Relaxed structures from a DFT study of interstitial Co inside the layer in free-standing monolayer 1T-SnS2

They can include metastable forms and reference structures, such as a clean host or a free molecule. Learned potentials proposed many of the starting structures, and made any amorphous part.

A slab (CoS72Sn36, net moment 1 μB), relaxed in rev-vdW-DF2:
109
Lattice="22.0974 0 0 -11.0487 19.1369 0 0 0 19" pbc="T T F"
S 20.174 1.092 7.944
S 1.846 1.243 7.861
S -0.068 4.347 7.929
S 3.759 4.348 7.932
S 11.037 16.886 7.943
S 5.605 1.095 7.956
S 9.227 1.065 8.049
S 16.551 1.064 8.041
S -1.875 7.478 8.005
S 1.844 7.502 7.959
S 5.561 7.477 8.009
S -3.695 10.634 8.032
S 7.378 10.632 8.032
S -0.012 10.656 8.004
S 3.695 10.655 8.004
S -5.517 13.791 8.036
S -1.844 13.822 8.029
S 1.841 13.835 8.02
S 5.527 13.82 8.026
S 9.2 13.787 8.033
S -7.353 16.895 7.95
S -3.669 16.993 8.029
S 0.004 17.018 8.04
S 3.677 17.017 8.036
S 7.351 16.99 8.022
S 12.889 1.067 8.056
S 7.357 4.238 8.061
S 11.046 4.246 8.066
S 14.734 4.246 8.062
S 18.425 4.238 8.052
S 9.211 7.43 8.055
S 12.89 7.431 8.064
S 16.57 7.431 8.051
S 11.054 10.619 8.058
S 14.727 10.621 8.059
S 12.89 13.827 8.082
Sn -7.195 19.012 9.245
Sn 10.875 19.007 9.227
Sn 1.848 3.388 9.299
Sn 11.058 -0.002 9.541
Sn 14.722 -0.002 9.536
Sn -1.798 3.182 9.525
Sn 5.483 3.182 9.536
Sn 12.891 3.188 9.55
Sn 16.584 3.188 9.542
Sn -3.675 6.371 9.528
Sn -0.012 6.446 9.451
Sn 3.698 6.447 9.453
Sn 7.36 6.371 9.534
Sn 11.047 6.371 9.549
Sn 14.735 6.371 9.546
Sn -1.848 9.587 9.502
Sn 1.842 9.595 9.47
Sn 5.532 9.587 9.504
Sn 9.204 9.555 9.535
Sn 12.891 9.556 9.55
Sn 16.577 9.556 9.534
Sn -3.679 12.747 9.525
Sn 7.362 12.745 9.522
Sn 11.045 12.738 9.549
Sn 0.001 12.764 9.501
Sn 3.682 12.764 9.5
Sn -5.501 15.9 9.514
Sn -1.831 15.94 9.517
Sn 1.841 15.947 9.516
Sn 5.513 15.938 9.511
Sn 9.181 15.897 9.509
Sn -3.64 19.124 9.52
Sn 7.323 19.122 9.509
Sn 9.197 3.189 9.55
Sn 14.736 12.739 9.551
Sn 12.889 15.937 9.592
Co 1.831 0.798 10.225
S 1.843 5.405 10.895
S -5.532 18.082 10.938
S 9.215 18.078 10.928
S 7.341 2.109 11.009
S 11.044 2.121 11.031
S 14.74 2.12 11.026
S 18.442 2.106 10.998
S 0.156 2.283 10.985
S 3.53 2.279 10.995
S -1.804 5.328 10.981
S 5.487 5.33 10.988
S 9.199 5.312 11.03
S 12.892 5.309 11.034
S 16.585 5.31 11.024
S -3.667 8.5 11.006
S 0.001 8.539 10.966
S 3.683 8.54 10.968
S 7.351 8.501 11.009
S 11.044 8.496 11.029
S 14.739 8.495 11.028
S -5.508 11.671 11.02
S -1.835 11.7 10.999
S 1.842 11.7 10.979
S 5.519 11.701 10.998
S 9.191 11.672 11.019
S 12.89 11.676 11.035
S -7.32 14.848 11.023
S 11 14.848 11.022
S -3.67 14.879 11.01
S 0.005 14.88 11.001
S 3.679 14.88 10.999
S 7.351 14.879 11.006
S -1.829 18.06 11.018
S 1.843 18.066 11.02
S 5.515 18.06 11.011
S -9.186 17.918 11.139

A slab (CoS128Sn64, net moment 1 μB), relaxed in r2SCAN+rVV10:
193
Lattice="29.2413 0 0 -14.6207 25.3237 0 0 0 19" pbc="T T F"
S 27.338 1.079 7.94
S 1.852 1.203 7.879
S -0.042 4.292 7.929
S 3.722 4.299 7.93
S 1.832 7.441 7.924
S -0.01 10.581 7.947
S 3.669 10.582 7.949
S 14.612 23.087 7.945
S 5.538 1.083 7.964
S 9.155 1.057 8.011
S 12.797 1.059 8.013
S 16.448 1.058 8.011
S 20.097 1.056 8.011
S 23.737 1.051 8.008
S 7.304 4.212 8.019
S 10.964 4.217 8.017
S 14.621 4.218 8.014
S 18.278 4.217 8.013
S 21.937 4.214 8.013
S 25.601 4.205 8.015
S -1.851 7.418 7.96
S 5.516 7.422 7.965
S 9.144 7.382 8.001
S 12.796 7.38 8.008
S 16.45 7.379 8.009
S 20.105 7.378 8.005
S 23.758 7.378 7.995
S 10.972 10.546 7.996
S 14.623 10.544 8.003
S 18.276 10.543 8.001
S 21.928 10.545 7.991
S -3.669 10.564 7.97
S 7.328 10.565 7.976
S -5.489 13.719 7.979
S -1.836 13.732 7.964
S 1.828 13.737 7.956
S 5.492 13.731 7.967
S 9.145 13.716 7.985
S 12.796 13.709 7.999
S 16.448 13.71 8.004
S 20.101 13.709 7.995
S -7.31 16.874 7.991
S -3.659 16.887 7.98
S -0.003 16.895 7.971
S 3.656 16.894 7.973
S 7.312 16.883 7.984
S 10.962 16.868 7.996
S 14.622 16.874 8.012
S 18.272 16.875 8.009
S -9.129 20.025 8.003
S -5.48 20.043 7.995
S 9.13 20.036 7.998
S 12.776 20.011 8.005
S -1.828 20.055 7.988
S 1.826 20.057 7.986
S 5.479 20.052 7.989
S -10.964 23.129 7.963
S -7.3 23.2 8.002
S -3.649 23.218 8.002
S 0 23.22 8.001
S 3.651 23.219 8.001
S 7.299 23.213 8.003
S 10.947 23.19 8
S 16.446 20.055 8.05
Sn 14.437 25.185 9.215
Sn 1.847 3.335 9.319
Sn -10.825 25.222 9.283
Sn -0.005 6.394 9.402
Sn 3.672 6.402 9.406
Sn -1.834 9.523 9.426
Sn 1.83 9.531 9.401
Sn 5.494 9.527 9.431
Sn -3.658 12.67 9.438
Sn -0.002 12.679 9.419
Sn 3.657 12.679 9.421
Sn 7.314 12.67 9.444
Sn -1.829 15.833 9.437
Sn 1.826 15.836 9.431
Sn 5.481 15.831 9.44
Sn -0.001 18.996 9.447
Sn 3.651 18.995 9.448
Sn 10.979 0 9.479
Sn 14.623 0.001 9.476
Sn 18.27 0.001 9.476
Sn -1.788 3.17 9.486
Sn 5.455 3.171 9.493
Sn 9.132 3.171 9.487
Sn 12.792 3.167 9.483
Sn 16.449 3.166 9.481
Sn 20.107 3.165 9.481
Sn 23.769 3.166 9.482
Sn -3.648 6.334 9.459
Sn 7.31 6.336 9.465
Sn 10.966 6.331 9.477
Sn 14.622 6.329 9.478
Sn 18.279 6.328 9.476
Sn 21.936 6.328 9.472
Sn -5.48 9.496 9.453
Sn 9.14 9.497 9.46
Sn 12.795 9.492 9.47
Sn 16.45 9.491 9.471
Sn 20.106 9.491 9.466
Sn -7.308 12.656 9.455
Sn 10.965 12.655 9.461
Sn 14.622 12.653 9.469
Sn 18.278 12.653 9.467
Sn -5.481 15.823 9.45
Sn 9.134 15.819 9.456
Sn 12.789 15.812 9.47
Sn 16.449 15.814 9.479
Sn 20.108 15.814 9.465
Sn -7.303 18.976 9.465
Sn -3.652 18.99 9.453
Sn 7.301 18.986 9.456
Sn 10.951 18.965 9.47
Sn 14.614 18.968 9.493
Sn 18.282 18.971 9.489
Sn -9.117 22.119 9.473
Sn -5.471 22.15 9.464
Sn 9.118 22.142 9.465
Sn 12.756 22.098 9.475
Sn -1.824 22.158 9.463
Sn 1.825 22.159 9.462
Sn 5.473 22.155 9.464
Sn -7.27 25.316 9.473
Sn 7.292 25.32 9.479
Sn 10.915 25.306 9.471
Sn 16.449 22.139 9.561
Co 1.757 0.782 10.28
S 1.839 5.384 10.846
S 7.298 2.106 10.94
S 10.963 2.109 10.948
S 14.621 2.109 10.946
S 18.277 2.109 10.946
S 21.936 2.108 10.945
S 25.604 2.095 10.932
S -1.804 5.31 10.91
S 5.464 5.308 10.916
S 9.135 5.285 10.944
S 12.794 5.277 10.946
S 16.451 5.275 10.945
S 20.109 5.276 10.942
S 23.769 5.28 10.937
S 10.964 8.444 10.935
S 14.622 8.439 10.94
S 18.28 8.439 10.937
S 21.939 8.442 10.929
S -3.646 8.455 10.911
S 0.001 8.487 10.879
S 3.66 8.492 10.883
S 7.304 8.456 10.917
S -5.476 11.608 10.915
S -1.826 11.625 10.895
S 1.827 11.626 10.882
S 5.482 11.628 10.9
S 9.133 11.608 10.921
S 12.791 11.601 10.933
S 16.451 11.599 10.936
S 20.11 11.601 10.928
S -7.301 14.76 10.923
S -3.651 14.774 10.909
S 0.001 14.778 10.897
S 3.651 14.778 10.899
S 7.304 14.773 10.915
S 10.957 14.759 10.929
S 14.617 14.757 10.938
S 18.282 14.758 10.935
S -9.12 17.909 10.938
S -5.474 17.929 10.924
S -1.824 17.935 10.913
S 1.825 17.937 10.91
S 5.474 17.933 10.916
S 9.123 17.923 10.93
S 12.775 17.907 10.943
S -7.292 21.09 10.937
S -3.647 21.096 10.928
S 0.001 21.099 10.925
S 3.649 21.098 10.926
S 7.296 21.092 10.93
S 10.936 21.078 10.941
S -9.121 24.275 10.897
S -5.462 24.258 10.943
S -1.82 24.264 10.941
S 1.826 24.264 10.939
S 5.472 24.262 10.941
S 9.114 24.253 10.943
S 12.77 24.25 10.885
S 0.118 2.305 10.963
S 3.556 2.261 10.97
S 16.448 17.911 10.953
S -10.919 21.05 10.958
S 14.571 21.055 10.96
S -12.692 24.071 11.121

A slab (CoS72Sn36, charge -1, net moment 2 μB), relaxed in r2SCAN+rVV10:
109
Lattice="21.931 0 0 -10.9655 18.9928 0 0 0 19" pbc="T T F"
S 5.536 1.07 7.942
S 20.034 1.065 7.914
S 1.858 1.19 7.876
S -0.02 4.29 7.914
S 3.708 4.299 7.914
S -1.844 7.41 7.939
S 1.835 7.424 7.908
S 5.515 7.413 7.946
S -0.014 10.578 7.93
S 3.676 10.577 7.933
S 1.828 13.73 7.943
S -7.308 16.817 7.95
S 10.959 16.769 7.927
S 12.793 1.05 7.977
S 9.153 1.061 7.98
S 16.433 1.054 7.974
S 7.317 4.218 7.994
S 10.959 4.222 7.989
S 14.637 4.22 7.985
S 18.285 4.21 7.986
S 9.146 7.368 7.979
S 12.798 7.378 7.985
S 16.45 7.366 7.972
S 10.98 10.549 7.983
S 14.612 10.549 7.98
S -3.655 10.561 7.952
S 7.315 10.556 7.958
S -5.479 13.703 7.97
S -1.831 13.714 7.952
S 5.485 13.708 7.953
S 9.131 13.688 7.972
S 12.793 13.718 8.02
S -3.658 16.882 7.969
S 0.009 16.898 7.962
S 3.643 16.894 7.961
S 7.308 16.872 7.964
Sn 10.786 18.862 9.21
Sn 1.853 3.322 9.319
Sn -7.17 18.905 9.285
Sn 10.974 0.002 9.446
Sn 14.61 0 9.444
Sn -3.643 6.328 9.436
Sn 7.312 6.33 9.447
Sn -0.001 6.383 9.386
Sn 3.673 6.391 9.391
Sn -5.475 9.487 9.436
Sn -1.829 9.512 9.409
Sn 1.831 9.52 9.386
Sn 5.491 9.512 9.416
Sn 9.14 9.486 9.443
Sn 7.304 12.646 9.434
Sn -3.651 12.656 9.429
Sn 0.001 12.669 9.406
Sn 3.653 12.667 9.408
Sn -5.465 15.795 9.447
Sn -1.82 15.825 9.426
Sn 1.825 15.829 9.421
Sn 5.47 15.818 9.424
Sn 9.107 15.773 9.446
Sn -3.616 18.989 9.446
Sn 7.264 18.978 9.44
Sn -1.788 3.169 9.465
Sn 5.463 3.173 9.475
Sn 9.136 3.17 9.463
Sn 12.798 3.166 9.455
Sn 16.461 3.165 9.454
Sn 10.97 6.326 9.455
Sn 14.629 6.324 9.45
Sn 12.798 9.485 9.455
Sn 10.964 12.641 9.463
Sn 14.629 12.643 9.459
Sn 12.796 15.81 9.541
Co 1.752 0.776 10.311
S 1.842 5.377 10.837
S 7.32 2.097 10.922
S 10.961 2.102 10.921
S 14.637 2.101 10.917
S 18.28 2.087 10.908
S -1.802 5.317 10.894
S 5.469 5.321 10.904
S 9.141 5.28 10.923
S 12.801 5.283 10.922
S 16.462 5.275 10.914
S -3.633 8.438 10.893
S 7.298 8.439 10.902
S 10.975 8.429 10.919
S 14.626 8.428 10.914
S -0.004 8.471 10.866
S 3.667 8.476 10.871
S -5.461 11.592 10.907
S -1.82 11.613 10.884
S 1.827 11.625 10.871
S 5.475 11.611 10.89
S 9.124 11.593 10.913
S 12.797 11.584 10.927
S -7.257 14.714 10.934
S 7.292 14.748 10.909
S 10.913 14.719 10.935
S -3.644 14.758 10.907
S 0.012 14.764 10.889
S 3.64 14.762 10.89
S -5.458 17.946 10.88
S -1.807 17.937 10.913
S 1.828 17.931 10.907
S 5.463 17.932 10.91
S 9.11 17.917 10.864
S 3.566 2.241 10.966
S 0.115 2.293 10.96
S -9.023 17.731 11.124

A slab (CoS72Sn36, charge -1), relaxed in rev-vdW-DF2:
109
Lattice="22.0974 0 0 -11.0487 19.1369 0 0 0 19" pbc="T T F"
S 1.842 1.062 7.752
S 5.656 1.107 8.076
S 20.123 1.109 8.075
S -0.105 4.345 8.076
S 3.788 4.345 8.075
S -7.337 16.875 8.075
S 11.021 16.874 8.073
S 9.248 1.073 8.233
S 16.533 1.073 8.233
S -1.87 7.472 8.233
S 1.841 7.49 8.185
S 5.552 7.472 8.231
S -0.011 10.643 8.232
S 3.693 10.643 8.231
S -5.512 13.781 8.232
S -1.837 13.807 8.232
S 1.841 13.821 8.23
S 5.519 13.807 8.23
S 9.195 13.781 8.229
S -3.642 16.987 8.186
S 0.015 17.014 8.232
S 3.668 17.014 8.231
S 7.324 16.988 8.184
S 12.89 1.069 8.256
S 7.341 4.238 8.287
S 18.44 4.238 8.288
S 11.045 4.256 8.279
S 14.736 4.256 8.28
S 9.209 7.436 8.277
S 12.891 7.442 8.287
S 16.572 7.436 8.28
S -3.688 10.628 8.256
S 7.371 10.628 8.253
S 11.054 10.633 8.276
S 14.727 10.633 8.278
S 12.891 13.85 8.285
Sn 1.841 3.351 9.282
Sn -7.224 19.056 9.287
Sn 10.908 19.056 9.282
Sn 11.053 0.001 9.733
Sn 14.728 0.001 9.733
Sn -0.006 6.402 9.669
Sn 3.689 6.402 9.667
Sn -1.844 9.571 9.734
Sn 1.842 9.576 9.699
Sn 5.527 9.571 9.731
Sn -3.682 12.754 9.733
Sn 0.001 12.758 9.716
Sn 3.682 12.758 9.714
Sn 7.365 12.754 9.73
Sn -5.507 15.93 9.668
Sn -1.835 15.944 9.699
Sn 1.842 15.947 9.715
Sn 5.518 15.944 9.697
Sn 9.19 15.93 9.666
Sn -3.659 19.132 9.669
Sn 7.342 19.131 9.668
Sn -1.769 3.147 9.773
Sn 5.452 3.148 9.772
Sn 9.188 3.186 9.756
Sn 12.89 3.188 9.755
Sn 16.593 3.186 9.757
Sn -3.67 6.364 9.757
Sn 7.353 6.364 9.755
Sn 11.044 6.377 9.767
Sn 14.736 6.376 9.768
Sn -5.523 9.569 9.755
Sn 9.206 9.569 9.752
Sn 12.89 9.573 9.766
Sn -7.373 12.777 9.755
Sn 11.056 12.777 9.753
Sn -9.207 16.031 9.769
Co 1.841 1.063 10.109
S 1.842 5.25 11.04
S -5.581 18.106 11.042
S 9.265 18.106 11.039
S 0.04 2.102 11.201
S 3.644 2.1 11.2
S 7.368 2.086 11.204
S 11.049 2.12 11.23
S 14.731 2.12 11.23
S 18.412 2.085 11.205
S -1.807 5.338 11.205
S 5.49 5.338 11.203
S 9.204 5.315 11.246
S 12.89 5.313 11.248
S 16.576 5.314 11.248
S -3.678 8.509 11.231
S 0.012 8.508 11.19
S 3.671 8.508 11.189
S 7.361 8.509 11.228
S 11.045 8.508 11.246
S 14.734 8.507 11.248
S -5.519 11.698 11.229
S -1.836 11.698 11.214
S 1.842 11.696 11.197
S 5.519 11.698 11.212
S 9.202 11.698 11.227
S 12.89 11.699 11.245
S -7.33 14.903 11.203
S -3.675 14.893 11.19
S 0.001 14.884 11.197
S 3.682 14.884 11.196
S 7.358 14.893 11.187
S 11.012 14.902 11.201
S -9.207 18.12 11.199
S -1.845 18.063 11.191
S 1.842 18.067 11.214
S 5.528 18.062 11.189

A slab (CoS128Sn64, charge -1), relaxed in r2SCAN+rVV10:
193
Lattice="29.2413 0 0 -14.6207 25.3237 0 0 0 19" pbc="T T F"
S 1.828 1.056 7.785
S 5.608 1.093 8.097
S 27.289 1.092 8.099
S -0.092 4.31 8.101
S 3.747 4.311 8.1
S -10.936 23.085 8.099
S 14.591 23.085 8.1
S 9.184 1.06 8.232
S 23.713 1.06 8.233
S -1.856 7.423 8.233
S 1.827 7.44 8.191
S 5.511 7.424 8.232
S -0.011 10.577 8.238
S 3.666 10.577 8.237
S 1.828 13.727 8.247
S -9.12 20.004 8.234
S -5.467 20.025 8.238
S -1.819 20.043 8.247
S 5.474 20.043 8.248
S 9.122 20.025 8.24
S 12.775 20.004 8.236
S -7.265 23.186 8.191
S -3.628 23.211 8.238
S 7.283 23.21 8.239
S 10.919 23.186 8.192
S 12.809 1.059 8.261
S 16.448 1.06 8.267
S 20.088 1.059 8.262
S 7.288 4.209 8.284
S 10.964 4.224 8.274
S 14.621 4.224 8.277
S 18.275 4.224 8.277
S 21.933 4.224 8.275
S 25.609 4.208 8.285
S 9.14 7.383 8.275
S 12.794 7.386 8.282
S 16.448 7.387 8.284
S 20.103 7.386 8.282
S 23.757 7.383 8.275
S -3.667 10.564 8.261
S 7.322 10.564 8.26
S 10.969 10.551 8.278
S 14.622 10.551 8.284
S 18.275 10.551 8.284
S 21.928 10.55 8.278
S -5.487 13.715 8.267
S -1.834 13.723 8.255
S 5.489 13.723 8.256
S 9.142 13.715 8.268
S 12.796 13.715 8.279
S 16.448 13.717 8.285
S 20.1 13.715 8.279
S -7.306 16.866 8.262
S -3.653 16.874 8.256
S 0 16.883 8.251
S 3.655 16.883 8.252
S 7.309 16.875 8.257
S 10.961 16.867 8.264
S 14.624 16.883 8.279
S 18.272 16.882 8.278
S 1.828 20.048 8.251
S 16.448 20.074 8.29
S 0.008 23.215 8.256
S 3.647 23.216 8.256
Sn 1.828 3.322 9.326
Sn -10.831 25.246 9.313
Sn 14.487 25.245 9.316
Sn 10.973 -0.001 9.715
Sn 14.622 0.001 9.729
Sn 18.274 0.001 9.73
Sn 21.924 -0.001 9.716
Sn 9.116 3.16 9.732
Sn 12.786 3.164 9.737
Sn 16.448 3.166 9.741
Sn 20.11 3.164 9.737
Sn 23.78 3.16 9.732
Sn -3.64 6.315 9.734
Sn 7.295 6.316 9.733
Sn 10.956 6.326 9.745
Sn 14.618 6.33 9.747
Sn 18.279 6.33 9.747
Sn 21.94 6.326 9.746
Sn -0.007 6.357 9.655
Sn 3.662 6.357 9.655
Sn -5.478 9.491 9.738
Sn -1.831 9.503 9.715
Sn 1.828 9.508 9.684
Sn 5.486 9.504 9.714
Sn 9.134 9.491 9.737
Sn 12.791 9.494 9.747
Sn 16.448 9.496 9.75
Sn 20.106 9.494 9.747
Sn -7.311 12.661 9.741
Sn -3.657 12.663 9.729
Sn -0.001 12.666 9.713
Sn 3.656 12.666 9.713
Sn 7.313 12.663 9.73
Sn 10.966 12.661 9.742
Sn 14.621 12.664 9.749
Sn 18.275 12.665 9.748
Sn -9.141 15.833 9.74
Sn -5.483 15.825 9.73
Sn -1.828 15.827 9.721
Sn 1.828 15.828 9.715
Sn 5.483 15.827 9.721
Sn 9.138 15.825 9.731
Sn 12.796 15.833 9.741
Sn 16.448 15.838 9.749
Sn -10.972 19.014 9.737
Sn -7.306 18.986 9.716
Sn -3.652 18.99 9.713
Sn 0.001 18.992 9.715
Sn 3.654 18.992 9.716
Sn 7.307 18.99 9.715
Sn 10.961 18.987 9.718
Sn 14.627 19.014 9.738
Sn -9.12 22.14 9.656
Sn 12.775 22.139 9.657
Sn -5.474 22.153 9.684
Sn -1.824 22.157 9.713
Sn 1.827 22.158 9.721
Sn 5.479 22.157 9.714
Sn 9.129 22.153 9.687
Sn -7.286 25.317 9.656
Sn 10.941 25.316 9.657
Sn -1.756 3.124 9.76
Sn 5.411 3.125 9.759
Sn -12.793 22.241 9.766
Co 1.828 1.053 10.115
S 1.828 5.244 11.028
S -9.17 24.287 11.024
S 12.825 24.287 11.026
S 0.019 2.101 11.191
S 3.637 2.102 11.19
S 7.32 2.074 11.168
S 10.968 2.104 11.191
S 14.621 2.109 11.201
S 18.275 2.109 11.202
S 21.928 2.104 11.192
S 25.576 2.074 11.169
S -1.8 5.303 11.169
S 5.456 5.303 11.169
S 9.136 5.274 11.205
S 12.793 5.274 11.209
S 16.448 5.275 11.21
S 20.104 5.274 11.209
S 23.761 5.274 11.206
S -3.651 8.447 11.192
S 7.306 8.447 11.192
S 10.964 8.442 11.209
S 14.62 8.441 11.214
S 18.276 8.441 11.214
S 21.933 8.442 11.209
S 0.008 8.452 11.154
S 3.647 8.452 11.154
S -5.481 11.608 11.202
S -1.825 11.613 11.186
S 1.828 11.612 11.171
S 5.48 11.613 11.186
S 9.136 11.608 11.202
S 12.792 11.606 11.212
S 16.448 11.606 11.215
S 20.104 11.607 11.211
S -7.308 14.772 11.203
S -3.652 14.774 11.194
S 0.002 14.775 11.183
S 3.653 14.775 11.183
S 7.307 14.773 11.194
S 10.963 14.772 11.204
S 14.619 14.772 11.212
S 18.278 14.772 11.211
S -9.13 17.938 11.195
S -5.476 17.936 11.187
S -1.825 17.938 11.183
S 1.827 17.938 11.182
S 5.479 17.938 11.184
S 9.131 17.936 11.189
S 12.785 17.937 11.196
S 16.449 17.939 11.21
S -10.927 21.113 11.172
S -7.297 21.105 11.155
S -3.651 21.1 11.171
S 0.001 21.1 11.183
S 3.653 21.1 11.184
S 7.305 21.1 11.173
S 10.953 21.105 11.157
S 14.582 21.113 11.173
S -12.793 24.291 11.193
S -5.478 24.256 11.155
S -1.823 24.263 11.186
S 1.827 24.265 11.194
S 5.478 24.263 11.187
S 9.132 24.256 11.156
